Relaxed structures from a DFT study of Al(CH3CH(CH2)CH3)Br2 adsorbed on Al-terminated γ-TiAl(110)

They can include metastable forms and reference structures, such as a clean host or a free molecule. Learned potentials proposed many of the starting structures, and made any amorphous part.

A slab (Al49Br2C4H9Ti36), relaxed in rev-vdW-DF2 with the first 48 atoms held:
100
Lattice="12.1905 0 0 -4.0635 11.2331 0 0 0 27.5" pbc="T T F"
Al 0 1.404 6
Al 4.064 1.404 6
Al 8.127 1.404 6
Al 0 4.212 6
Al 4.064 4.212 6
Al 8.127 4.212 6
Al 0 7.021 6
Al 4.064 7.021 6
Al 8.127 7.021 6
Al 0 9.829 6
Al 4.064 9.829 6
Al 8.127 9.829 6
Ti 2.032 0 7.404
Ti 6.095 0 7.404
Ti 10.159 0 7.404
Ti 2.032 2.808 7.404
Ti 6.095 2.808 7.404
Ti 10.159 2.808 7.404
Ti -2.032 5.617 7.404
Ti 2.032 5.617 7.404
Ti 6.095 5.617 7.404
Ti -2.032 8.425 7.404
Ti 2.032 8.425 7.404
Ti 6.095 8.425 7.404
Al 0 1.404 8.808
Al 4.064 1.404 8.808
Al 8.127 1.404 8.808
Al 0 4.212 8.808
Al 4.064 4.212 8.808
Al 8.127 4.212 8.808
Al 0 7.021 8.808
Al 4.064 7.021 8.808
Al 8.127 7.021 8.808
Al 0 9.829 8.808
Al 4.064 9.829 8.808
Al 8.127 9.829 8.808
Ti 2.032 0 10.212
Ti 6.095 0 10.212
Ti 10.159 0 10.212
Ti 2.032 2.808 10.212
Ti 6.095 2.808 10.212
Ti 10.159 2.808 10.212
Ti -2.032 5.617 10.212
Ti 2.032 5.617 10.212
Ti 6.095 5.617 10.212
Ti -2.032 8.425 10.212
Ti 2.032 8.425 10.212
Ti 6.095 8.425 10.212
Al -0.004 1.407 11.631
Al 4.061 1.404 11.637
Al 8.133 1.41 11.626
Al 4.062 4.199 11.63
Al -0.007 7.013 11.636
Al 4.063 7.022 11.622
Al 8.133 7.014 11.641
Al 0.002 9.83 11.629
Al 4.065 9.836 11.627
Al 8.124 9.824 11.635
Al -0.01 4.223 11.652
Al 8.141 4.227 11.655
Ti 6.102 0.007 13.035
Ti 10.157 0.013 13.035
Ti 2.066 5.606 13.032
Ti 6.054 5.611 13.035
Ti -2.027 8.42 13.045
Ti 2.05 8.429 13.032
Ti 6.069 8.427 13.037
Ti -2.035 11.223 13.041
Ti 2.008 2.807 13.059
Ti 6.114 2.813 13.055
Ti 10.167 2.831 13.073
Ti -2.026 5.621 13.181
Al 8.13 1.392 14.348
Al 0.062 7.037 14.334
Al 8.069 7.043 14.339
Al 0.024 9.835 14.34
Al -0.002 1.385 14.36
Al 4.062 1.404 14.362
Al 4.061 4.198 14.386
Al 4.057 7.019 14.372
Al 4.062 9.836 14.357
Al 8.111 9.821 14.354
Al 0.079 4.209 14.537
Al 8.045 4.212 14.527
Al 10.135 5.635 15.976
H -1.657 8.717 16.327
Br 8.273 4.029 16.993
Br -0.128 4.255 17.04
H 0.337 7.429 17.176
H 8.687 7.199 17.312
C -2.414 7.006 17.387
C -1.656 8.336 17.372
C -0.199 8.162 17.804
H 0.355 9.113 17.754
H -3.386 9.57 17.881
C -2.352 9.402 18.224
H -1.819 10.366 18.176
H -2.277 6.497 18.361
H -0.145 7.791 18.841
H -2.398 9.09 19.28

A slab (Al49Br2C4H9Ti36), relaxed in rev-vdW-DF2 with the first 48 atoms held:
100
Lattice="12.1905 0 0 -4.0635 11.2331 0 0 0 27.5" pbc="T T F"
Al 0 1.404 6
Al 4.064 1.404 6
Al 8.127 1.404 6
Al 0 4.212 6
Al 4.064 4.212 6
Al 8.127 4.212 6
Al 0 7.021 6
Al 4.064 7.021 6
Al 8.127 7.021 6
Al 0 9.829 6
Al 4.064 9.829 6
Al 8.127 9.829 6
Ti 2.032 0 7.404
Ti 6.095 0 7.404
Ti 10.159 0 7.404
Ti 2.032 2.808 7.404
Ti 6.095 2.808 7.404
Ti 10.159 2.808 7.404
Ti -2.032 5.617 7.404
Ti 2.032 5.617 7.404
Ti 6.095 5.617 7.404
Ti -2.032 8.425 7.404
Ti 2.032 8.425 7.404
Ti 6.095 8.425 7.404
Al 0 1.404 8.808
Al 4.064 1.404 8.808
Al 8.127 1.404 8.808
Al 0 4.212 8.808
Al 4.064 4.212 8.808
Al 8.127 4.212 8.808
Al 0 7.021 8.808
Al 4.064 7.021 8.808
Al 8.127 7.021 8.808
Al 0 9.829 8.808
Al 4.064 9.829 8.808
Al 8.127 9.829 8.808
Ti 2.032 0 10.212
Ti 6.095 0 10.212
Ti 10.159 0 10.212
Ti 2.032 2.808 10.212
Ti 6.095 2.808 10.212
Ti 10.159 2.808 10.212
Ti -2.032 5.617 10.212
Ti 2.032 5.617 10.212
Ti 6.095 5.617 10.212
Ti -2.032 8.425 10.212
Ti 2.032 8.425 10.212
Ti 6.095 8.425 10.212
Al 0.004 1.411 11.63
Al 4.06 1.406 11.627
Al 8.125 1.403 11.636
Al 8.126 4.199 11.63
Al 0.006 7.012 11.636
Al 4.058 7.013 11.641
Al 8.128 7.022 11.622
Al -0.003 9.827 11.628
Al 4.065 9.826 11.635
Al 8.128 9.836 11.628
Al 0.012 4.223 11.653
Al 4.052 4.226 11.654
Ti 2.03 0.015 13.032
Ti 10.161 0.004 13.039
Ti 6.134 5.611 13.035
Ti 10.123 5.605 13.032
Ti -2.05 8.427 13.032
Ti 2.029 8.418 13.044
Ti 6.12 8.428 13.038
Ti 2.029 11.222 13.04
Ti 2.034 2.832 13.072
Ti 6.072 2.808 13.053
Ti 10.176 2.809 13.06
Ti 2.03 5.62 13.181
Al -0.061 7.035 14.333
Al 4.121 7.043 14.34
Al -0.024 9.826 14.338
Al 0.003 1.394 14.355
Al 4.064 1.383 14.351
Al 8.121 1.402 14.364
Al 8.123 4.197 14.386
Al 8.132 7.019 14.372
Al 4.077 9.828 14.356
Al 8.133 9.836 14.357
Al -0.078 4.21 14.534
Al 4.149 4.209 14.529
Al 2.056 5.631 15.978
H 1.612 8.717 16.353
Br 3.929 4.041 16.998
Br 0.14 4.232 17.036
H -0.372 7.375 17.143
H 3.473 7.22 17.322
C 2.388 7.003 17.395
C 1.601 8.316 17.391
C 0.142 8.104 17.796
H -0.43 9.046 17.758
H 3.295 9.575 17.955
H 1.706 10.333 18.239
C 2.259 9.38 18.276
H 2.261 6.483 18.365
H 0.079 7.709 18.824
H 2.293 9.046 19.326

A slab (Al49Br2C4H9Ti36), relaxed in rev-vdW-DF2 with the first 48 atoms held:
100
Lattice="12.1905 0 0 -4.0635 11.2331 0 0 0 27.5" pbc="T T F"
Al 0 1.404 6
Al 4.064 1.404 6
Al 8.127 1.404 6
Al 0 4.212 6
Al 4.064 4.212 6
Al 8.127 4.212 6
Al 0 7.021 6
Al 4.064 7.021 6
Al 8.127 7.021 6
Al 0 9.829 6
Al 4.064 9.829 6
Al 8.127 9.829 6
Ti 2.032 0 7.404
Ti 6.095 0 7.404
Ti 10.159 0 7.404
Ti 2.032 2.808 7.404
Ti 6.095 2.808 7.404
Ti 10.159 2.808 7.404
Ti -2.032 5.617 7.404
Ti 2.032 5.617 7.404
Ti 6.095 5.617 7.404
Ti -2.032 8.425 7.404
Ti 2.032 8.425 7.404
Ti 6.095 8.425 7.404
Al 0 1.404 8.808
Al 4.064 1.404 8.808
Al 8.127 1.404 8.808
Al 0 4.212 8.808
Al 4.064 4.212 8.808
Al 8.127 4.212 8.808
Al 0 7.021 8.808
Al 4.064 7.021 8.808
Al 8.127 7.021 8.808
Al 0 9.829 8.808
Al 4.064 9.829 8.808
Al 8.127 9.829 8.808
Ti 2.032 0 10.212
Ti 6.095 0 10.212
Ti 10.159 0 10.212
Ti 2.032 2.808 10.212
Ti 6.095 2.808 10.212
Ti 10.159 2.808 10.212
Ti -2.032 5.617 10.212
Ti 2.032 5.617 10.212
Ti 6.095 5.617 10.212
Ti -2.032 8.425 10.212
Ti 2.032 8.425 10.212
Ti 6.095 8.425 10.212
Al 0.005 1.399 11.642
Al 4.051 1.39 11.646
Al 8.135 1.409 11.624
Al 0.005 4.22 11.624
Al 4.058 4.199 11.638
Al 8.129 4.217 11.63
Al 0.002 7.034 11.639
Al 4.061 7.015 11.633
Al 8.128 7.015 11.62
Al -0.01 9.843 11.65
Al 4.071 9.82 11.627
Al 8.133 9.838 11.64
Ti 6.114 2.797 13.043
Ti 10.166 2.823 13.029
Ti -2.026 5.635 13.035
Ti 2.035 5.609 13.047
Ti 6.085 5.606 13.037
Ti 6.109 8.411 13.038
Ti 2.104 11.23 13.049
Ti 6.085 11.231 13.024
Ti 2.017 2.791 13.074
Ti -2.045 8.445 13.053
Ti 2.043 8.434 13.058
Ti 1.947 0.008 13.189
Al 4.105 1.394 14.343
Al -0.012 4.245 14.341
Al 8.116 6.99 14.335
Al 0.028 9.836 14.347
Al 8.166 1.413 14.38
Al 4.069 4.197 14.365
Al 8.14 4.212 14.355
Al -0.001 7.04 14.369
Al 4.074 7.015 14.364
Al 4.105 9.821 14.38
Al -0.125 1.445 14.512
Al 8.023 9.789 14.509
Al 1.878 0.024 15.965
H 4.729 1.18 16.445
Br 0.127 1.76 16.981
Br 8.417 9.41 16.969
H 2.976 2.77 17.296
H -0.391 10.207 17.394
C -0.847 11.216 17.449
C 4.319 1.048 17.485
C 3.8 2.414 17.933
H 4.603 3.167 17.912
H 1.882 10.896 17.935
C 5.526 0.606 18.317
H 6.323 1.367 18.303
H 2.646 0 18.396
H 3.416 2.356 18.965
H 5.227 0.444 19.365

A slab (Al49Br2C4H9Ti36), relaxed in rev-vdW-DF2 with the first 48 atoms held:
100
Lattice="12.1905 0 0 -4.0635 11.2331 0 0 0 27.5" pbc="T T F"
Al 0 1.404 6
Al 4.064 1.404 6
Al 8.127 1.404 6
Al 0 4.212 6
Al 4.064 4.212 6
Al 8.127 4.212 6
Al 0 7.021 6
Al 4.064 7.021 6
Al 8.127 7.021 6
Al 0 9.829 6
Al 4.064 9.829 6
Al 8.127 9.829 6
Ti 2.032 0 7.404
Ti 6.095 0 7.404
Ti 10.159 0 7.404
Ti 2.032 2.808 7.404
Ti 6.095 2.808 7.404
Ti 10.159 2.808 7.404
Ti -2.032 5.617 7.404
Ti 2.032 5.617 7.404
Ti 6.095 5.617 7.404
Ti -2.032 8.425 7.404
Ti 2.032 8.425 7.404
Ti 6.095 8.425 7.404
Al 0 1.404 8.808
Al 4.064 1.404 8.808
Al 8.127 1.404 8.808
Al 0 4.212 8.808
Al 4.064 4.212 8.808
Al 8.127 4.212 8.808
Al 0 7.021 8.808
Al 4.064 7.021 8.808
Al 8.127 7.021 8.808
Al 0 9.829 8.808
Al 4.064 9.829 8.808
Al 8.127 9.829 8.808
Ti 2.032 0 10.212
Ti 6.095 0 10.212
Ti 10.159 0 10.212
Ti 2.032 2.808 10.212
Ti 6.095 2.808 10.212
Ti 10.159 2.808 10.212
Ti -2.032 5.617 10.212
Ti 2.032 5.617 10.212
Ti 6.095 5.617 10.212
Ti -2.032 8.425 10.212
Ti 2.032 8.425 10.212
Ti 6.095 8.425 10.212
Al 0.002 1.404 11.635
Al 4.065 1.411 11.628
Al 8.124 1.401 11.632
Al -0.002 4.212 11.639
Al 4.069 4.218 11.63
Al 8.124 4.214 11.629
Al -0.001 7.005 11.632
Al 0 9.829 11.622
Al 4.068 9.821 11.637
Al 8.123 9.823 11.637
Al 4.076 7.032 11.653
Al 8.117 7.032 11.652
Ti 2.057 0.004 13.036
Ti 6.072 0 13.032
Ti 2.035 2.813 13.041
Ti 6.096 2.818 13.033
Ti 10.155 2.797 13.045
Ti -1.994 8.415 13.033
Ti 1.994 8.413 13.033
Ti 6.094 11.228 13.036
Ti 2.054 5.619 13.063
Ti 6.103 5.636 13.067
Ti 10.13 5.616 13.06
Ti 6.099 8.43 13.164
Al 4.004 9.849 14.332
Al 8.188 9.85 14.33
Al 0.014 1.401 14.356
Al 4.068 1.41 14.358
Al 8.11 1.392 14.353
Al -0.004 4.212 14.364
Al 4.071 4.2 14.353
Al 8.122 4.192 14.358
Al -0.004 7.004 14.387
Al 0.002 9.825 14.371
Al 3.998 7.021 14.527
Al 8.196 7.022 14.54
Al 6.091 8.508 15.959
H 6.176 10.957 16.68
Br 4.254 6.992 17.02
Br 7.988 6.982 17.02
H 3.478 9.895 17.325
C 6.258 10.019 17.263
H 8.033 0.346 17.648
H 7.312 9.961 17.6
C 3.929 10.563 18.078
C 5.331 10.104 18.485
H 5.245 9.1 18.942
H 3.246 10.592 18.942
H 10.088 0.832 19.133
C 5.908 11.049 19.546
H 6.898 10.708 19.884
H 5.25 11.115 20.426

A slab (Al49Br2C4H9Ti36), relaxed in rev-vdW-DF2 with the first 48 atoms held:
100
Lattice="12.1905 0 0 -4.0635 11.2331 0 0 0 27.5" pbc="T T F"
Al 0 1.404 6
Al 4.064 1.404 6
Al 8.127 1.404 6
Al 0 4.212 6
Al 4.064 4.212 6
Al 8.127 4.212 6
Al 0 7.021 6
Al 4.064 7.021 6
Al 8.127 7.021 6
Al 0 9.829 6
Al 4.064 9.829 6
Al 8.127 9.829 6
Ti 2.032 0 7.404
Ti 6.095 0 7.404
Ti 10.159 0 7.404
Ti 2.032 2.808 7.404
Ti 6.095 2.808 7.404
Ti 10.159 2.808 7.404
Ti -2.032 5.617 7.404
Ti 2.032 5.617 7.404
Ti 6.095 5.617 7.404
Ti -2.032 8.425 7.404
Ti 2.032 8.425 7.404
Ti 6.095 8.425 7.404
Al 0 1.404 8.808
Al 4.064 1.404 8.808
Al 8.127 1.404 8.808
Al 0 4.212 8.808
Al 4.064 4.212 8.808
Al 8.127 4.212 8.808
Al 0 7.021 8.808
Al 4.064 7.021 8.808
Al 8.127 7.021 8.808
Al 0 9.829 8.808
Al 4.064 9.829 8.808
Al 8.127 9.829 8.808
Ti 2.032 0 10.212
Ti 6.095 0 10.212
Ti 10.159 0 10.212
Ti 2.032 2.808 10.212
Ti 6.095 2.808 10.212
Ti 10.159 2.808 10.212
Ti -2.032 5.617 10.212
Ti 2.032 5.617 10.212
Ti 6.095 5.617 10.212
Ti -2.032 8.425 10.212
Ti 2.032 8.425 10.212
Ti 6.095 8.425 10.212
Al -0.008 1.399 11.624
Al 4.076 1.418 11.647
Al 8.122 1.41 11.642
Al -0.007 4.222 11.627
Al 4.073 4.199 11.65
Al 8.121 4.203 11.64
Al 0.002 7.026 11.633
Al 4.062 7.007 11.639
Al 8.126 7.026 11.62
Al 0.006 9.842 11.639
Al 4.058 9.821 11.624
Al 8.125 9.825 11.63
Ti 2.014 0.012 13.044
Ti 1.96 2.812 13.05
Ti 10.169 2.811 13.024
Ti 10.146 5.631 13.037
Ti -2.022 8.435 13.037
Ti 2.029 8.433 13.047
Ti 6.089 8.406 13.035
Ti 6.088 11.219 13.03
Ti 6.11 0.018 13.075
Ti 2.02 5.608 13.058
Ti 6.109 5.596 13.054
Ti 6.18 2.801 13.19
Al 4.022 1.414 14.346
Al 4.036 4.206 14.348
Al 8.139 7.052 14.334
Al 4.076 9.797 14.341
Al -0.04 1.396 14.38
Al -0.042 4.221 14.38
Al -0.01 7.027 14.364
Al 4.064 7.001 14.369
Al -0.005 9.845 14.366
Al 8.114 9.829 14.355
Al 8.252 1.364 14.512
Al 8.232 4.253 14.509
Al 6.25 2.786 15.966
H 3.396 1.641 16.465
Br 7.997 1.048 16.981
Br 7.847 4.633 16.968
H 5.147 0.052 17.32
H 4.465 3.85 17.395
C 3.811 1.779 17.502
C 4.917 2.839 17.454
H -0.541 10.897 17.949
C 4.327 0.416 17.959
H 2.191 3.173 17.951
H 1.811 1.473 18.337
C 2.61 2.232 18.338
H 5.492 2.827 18.398
H 4.718 0.481 18.987
H 2.918 2.403 19.382
